Relaxed structures: I4/mcm Mo2B(001) on P4/nmm SnO(001)

1 cell of Mo2B(001) on 2 of SnO(001), with [100] along [110]; the film is strained by −2.9% and −2.9% in the plane and +2.4% along its normal. The learned potential PET-MAD placed the film on the substrate, for up to three pairs of terminations. DFT then relaxed up to 6 Å on each side of the interface, with the rest of the substrate held and the rest of the film rigid, and the same atoms of each slab alone.

The interface (10 B, 20 Mo, 20 O and 20 Sn atoms), relaxed in r2SCAN+rVV10:
70
Lattice="3.7972 3.7972 0 -3.7972 3.7972 0 0 0 48" pbc="T T F"
Sn -0.005 1.901 6.702
Sn -0.005 5.698 6.702
O 1.893 1.902 7.865
O -0.006 3.801 7.864
O 3.792 3.801 7.864
O 1.893 5.699 7.865
Sn -1.903 3.8 9.017
Sn 1.894 3.801 9.017
Sn 0 1.899 11.608
Sn 0 5.696 11.608
O 0 0 12.76
O -1.899 1.899 12.76
O 1.899 1.899 12.76
O 0 3.797 12.76
Sn -1.899 3.797 13.912
Sn 1.899 3.797 13.912
Sn 0 1.899 16.379
Sn 0 5.696 16.379
O 0 0 17.53
O -1.899 1.899 17.53
O 1.899 1.899 17.53
O 0 3.797 17.53
Sn -1.899 3.797 18.682
Sn 1.899 3.797 18.682
Sn 0 1.899 21.149
Sn 0 5.696 21.149
O 0 0 22.301
O -1.899 1.899 22.301
O 1.899 1.899 22.301
O 0 3.797 22.301
Sn -1.899 3.797 23.453
Sn 1.899 3.797 23.453
Sn 0.016 1.917 25.947
Sn 0.005 5.662 25.947
O -1.888 1.89 27.035
O -3.786 3.789 27.013
O 0.01 3.79 27.149
O -1.889 5.687 27.171
Sn -1.931 3.775 28.244
Sn 1.953 3.802 28.243
B 0.016 3.785 30.158
Mo -1.909 3.204 30.86
Mo 1.942 4.366 30.86
Mo 0.611 1.802 30.961
Mo -0.578 5.768 30.961
B 0.017 3.785 31.986
B -3.78 3.785 32.256
Mo -0.577 1.936 33.316
Mo 1.866 3.178 33.319
Mo -1.832 4.391 33.32
Mo 0.611 5.633 33.315
B -3.78 3.786 34.379
B 0.016 3.784 34.704
Mo 0.62 1.817 35.759
Mo -1.952 3.181 35.757
Mo 1.985 4.386 35.756
Mo -0.587 5.755 35.755
B 0.016 3.785 36.778
B -3.781 3.785 37.168
Mo -0.585 1.953 38.192
Mo 1.848 3.183 38.191
Mo -1.815 4.384 38.191
Mo 0.616 5.615 38.192
B -3.781 3.784 39.216
B 0.016 3.785 39.548
Mo 0.601 1.811 40.574
Mo -1.96 3.194 40.576
Mo 1.99 4.367 40.574
Mo -0.573 5.758 40.576
B 0.012 3.784 41.319

The strained slab of I4/mcm Mo2B(001) alone (10 B and 20 Mo atoms), relaxed in r2SCAN+rVV10:
30
Lattice="3.7972 3.7972 0 -3.7972 3.7972 0 0 0 25.6" pbc="T T F"
B 0.022 3.784 7.194
Mo 0.613 1.813 7.964
Mo -1.948 3.192 7.964
Mo 1.992 4.375 7.964
Mo -0.57 5.754 7.964
B 0.022 3.784 9.022
B -3.775 3.784 9.323
Mo -0.566 1.943 10.355
Mo 1.863 3.196 10.354
Mo -1.819 4.372 10.355
Mo 0.61 5.625 10.354
B -3.775 3.784 11.417
B 0.021 3.783 11.752
Mo 0.625 1.815 12.802
Mo -1.947 3.18 12.8
Mo 1.991 4.385 12.799
Mo -0.582 5.754 12.798
B 0.021 3.784 13.822
B -3.776 3.784 14.211
Mo -0.579 1.952 15.235
Mo 1.853 3.182 15.234
Mo -1.809 4.383 15.235
Mo 0.621 5.614 15.236
B -3.776 3.783 16.259
B 0.021 3.784 16.591
Mo 0.606 1.81 17.617
Mo -1.955 3.193 17.619
Mo 1.995 4.365 17.618
Mo -0.567 5.757 17.619
B 0.017 3.782 18.362

The interface (10 B, 20 Mo, 20 O and 20 Sn atoms), relaxed in r2SCAN+rVV10:
70
Lattice="3.7972 3.7972 0 -3.7972 3.7972 0 0 0 48" pbc="T T F"
Sn -0.005 1.901 6.706
Sn -0.005 5.698 6.706
O 1.893 1.902 7.868
O -0.006 3.801 7.868
O 3.792 3.801 7.868
O 1.893 5.699 7.868
Sn -1.903 3.8 9.02
Sn 1.894 3.801 9.02
Sn 0 1.899 11.612
Sn 0 5.696 11.612
O 0 0 12.763
O -1.899 1.899 12.763
O 1.899 1.899 12.763
O 0 3.797 12.763
Sn -1.899 3.797 13.915
Sn 1.899 3.797 13.915
Sn 0 1.899 16.382
Sn 0 5.696 16.382
O 0 0 17.534
O -1.899 1.899 17.534
O 1.899 1.899 17.534
O 0 3.797 17.534
Sn -1.899 3.797 18.686
Sn 1.899 3.797 18.686
Sn 0 1.899 21.153
Sn 0 5.696 21.153
O 0 0 22.305
O -1.899 1.899 22.305
O 1.899 1.899 22.305
O 0 3.797 22.305
Sn -1.899 3.797 23.456
Sn 1.899 3.797 23.456
Sn 0.008 1.901 25.929
Sn 0.006 5.676 25.928
O 0.003 7.585 27.009
O 0.005 3.791 27.145
O -1.891 5.688 27.082
O 1.906 5.683 27.078
Sn -1.917 3.789 28.225
Sn 1.924 3.791 28.228
Mo 0.115 2.419 30.91
Mo 2.506 3.675 30.854
Mo -2.446 3.824 30.859
Mo -0.041 5.083 30.908
B 1.935 5.649 31.874
B -1.861 5.647 32.184
Mo -0.023 1.254 33.257
Mo -1.253 3.701 33.265
Mo 1.327 3.799 33.263
Mo 0.094 6.245 33.257
B -1.863 5.648 34.346
B 1.935 5.649 34.643
Mo 0.092 2.458 35.704
Mo 2.538 3.69 35.708
Mo -2.467 3.809 35.709
Mo -0.02 5.042 35.705
B 1.934 5.648 36.745
B -1.863 5.649 37.069
Mo -0.007 1.259 38.145
Mo -1.272 3.705 38.145
Mo 1.342 3.793 38.145
Mo 0.08 6.24 38.144
B -1.862 5.647 39.327
B 1.935 5.649 39.436
Mo 0.042 2.453 40.55
Mo 2.538 3.745 40.548
Mo 0.031 5.045 40.55
Mo -2.465 3.757 40.55
B -1.862 5.647 41.309
B 1.934 5.648 41.313

The strained slab of I4/mcm Mo2B(001) alone (10 B and 20 Mo atoms), relaxed in r2SCAN+rVV10:
30
Lattice="3.7972 3.7972 0 -3.7972 3.7972 0 0 0 24" pbc="T T F"
Mo 0.167 2.446 6.798
Mo 2.566 3.615 6.798
Mo -2.463 3.844 6.798
Mo -0.063 5.013 6.798
B 1.951 5.628 7.701
B -1.847 5.628 8.12
Mo -0.013 1.238 9.149
Mo -1.254 3.665 9.148
Mo 1.358 3.794 9.148
Mo 0.116 6.221 9.149
B -1.847 5.628 10.213
B 1.95 5.628 10.544
Mo 0.11 2.434 11.589
Mo 2.554 3.67 11.59
Mo -2.45 3.788 11.589
Mo -0.007 5.024 11.589
B 1.95 5.628 12.623
B -1.847 5.628 12.947
Mo 0.009 1.238 14.022
Mo -1.256 3.685 14.022
Mo 1.357 3.773 14.022
Mo 0.096 6.219 14.021
B -1.846 5.627 15.204
B 1.951 5.628 15.313
Mo 0.058 2.432 16.427
Mo -2.449 3.736 16.428
Mo 2.553 3.724 16.425
Mo 0.047 5.025 16.427
B -1.846 5.627 17.186
B 1.95 5.627 17.19

The interface (10 B, 20 Mo, 20 O and 20 Sn atoms), relaxed in r2SCAN+rVV10:
70
Lattice="3.7972 3.7972 0 -3.7972 3.7972 0 0 0 48" pbc="T T F"
Sn -0.005 1.901 7.15
Sn -0.005 5.698 7.15
O 1.893 1.902 8.313
O -0.006 3.801 8.312
O 3.792 3.801 8.312
O 1.893 5.699 8.313
Sn -1.903 3.8 9.465
Sn 1.894 3.801 9.465
Sn 0 1.899 12.056
Sn 0 5.696 12.056
O 0 0 13.208
O -1.899 1.899 13.208
O 1.899 1.899 13.208
O 0 3.797 13.208
Sn -1.899 3.797 14.36
Sn 1.899 3.797 14.36
Sn 0 1.899 16.827
Sn 0 5.696 16.827
O 0 0 17.979
O -1.899 1.899 17.979
O 1.899 1.899 17.979
O 0 3.797 17.979
Sn -1.899 3.797 19.13
Sn 1.899 3.797 19.13
Sn 0 1.899 21.598
Sn 0 5.696 21.598
O 0 0 22.749
O -1.899 1.899 22.749
O 1.899 1.899 22.749
O 0 3.797 22.749
Sn -1.899 3.797 23.901
Sn 1.899 3.797 23.901
Sn -0.011 1.926 26.399
Sn -0.009 5.723 26.399
O -1.909 1.999 27.548
O 0.059 3.825 27.534
O 3.717 3.825 27.541
O -1.909 5.654 27.526
Sn -1.912 3.834 28.706
Sn 1.885 3.832 28.705
B -0.033 1.979 30.411
B -0.032 5.777 30.392
Mo 1.871 2.6 31.238
Mo -3.21 3.873 31.243
Mo -0.653 3.884 31.24
Mo 1.86 5.157 31.245
B -0.033 1.983 32.399
B -0.035 5.779 32.473
Mo -1.907 2.588 33.681
Mo 0.576 3.855 33.68
Mo 3.157 3.905 33.681
Mo -1.957 5.169 33.68
B -0.033 5.779 34.788
B -0.034 1.982 35.04
Mo 1.936 2.583 36.123
Mo -3.227 3.81 36.125
Mo -0.636 3.951 36.121
Mo 1.795 5.174 36.124
B -0.033 1.981 37.144
B -0.033 5.777 37.543
Mo -1.845 2.576 38.546
Mo 0.563 3.791 38.548
Mo 3.166 3.966 38.547
Mo -2.018 5.18 38.548
B -0.033 5.778 39.526
B -0.036 1.979 40.147
Mo 2.018 2.617 40.894
Mo -3.194 3.725 40.897
Mo -0.679 4.032 40.892
Mo 1.709 5.134 40.893

The strained slab of I4/mcm Mo2B(001) alone (10 B and 20 Mo atoms), relaxed in r2SCAN+rVV10:
30
Lattice="3.7972 3.7972 0 -3.7972 3.7972 0 0 0 24" pbc="T T F"
B -0.043 2.008 6.791
B -0.043 5.805 6.776
Mo 1.862 2.62 7.575
Mo -3.228 3.901 7.575
Mo -0.654 3.913 7.575
Mo 1.85 5.194 7.575
B -0.043 2.008 8.729
B -0.043 5.805 8.821
Mo -1.912 2.592 9.981
Mo 0.541 3.877 9.981
Mo 3.171 3.936 9.982
Mo -1.971 5.221 9.981
B -0.042 5.806 11.09
B -0.044 2.007 11.362
Mo 1.926 2.609 12.419
Mo -3.237 3.837 12.422
Mo -0.646 3.978 12.418
Mo 1.785 5.201 12.42
B -0.043 2.008 13.441
B -0.043 5.803 13.839
Mo -1.855 2.603 14.842
Mo 0.553 3.818 14.845
Mo 3.156 3.993 14.844
Mo -2.029 5.207 14.845
B -0.043 5.804 15.823
B -0.047 2.006 16.443
Mo 2.008 2.644 17.191
Mo -3.204 3.751 17.193
Mo -0.689 4.059 17.189
Mo 1.699 5.161 17.189
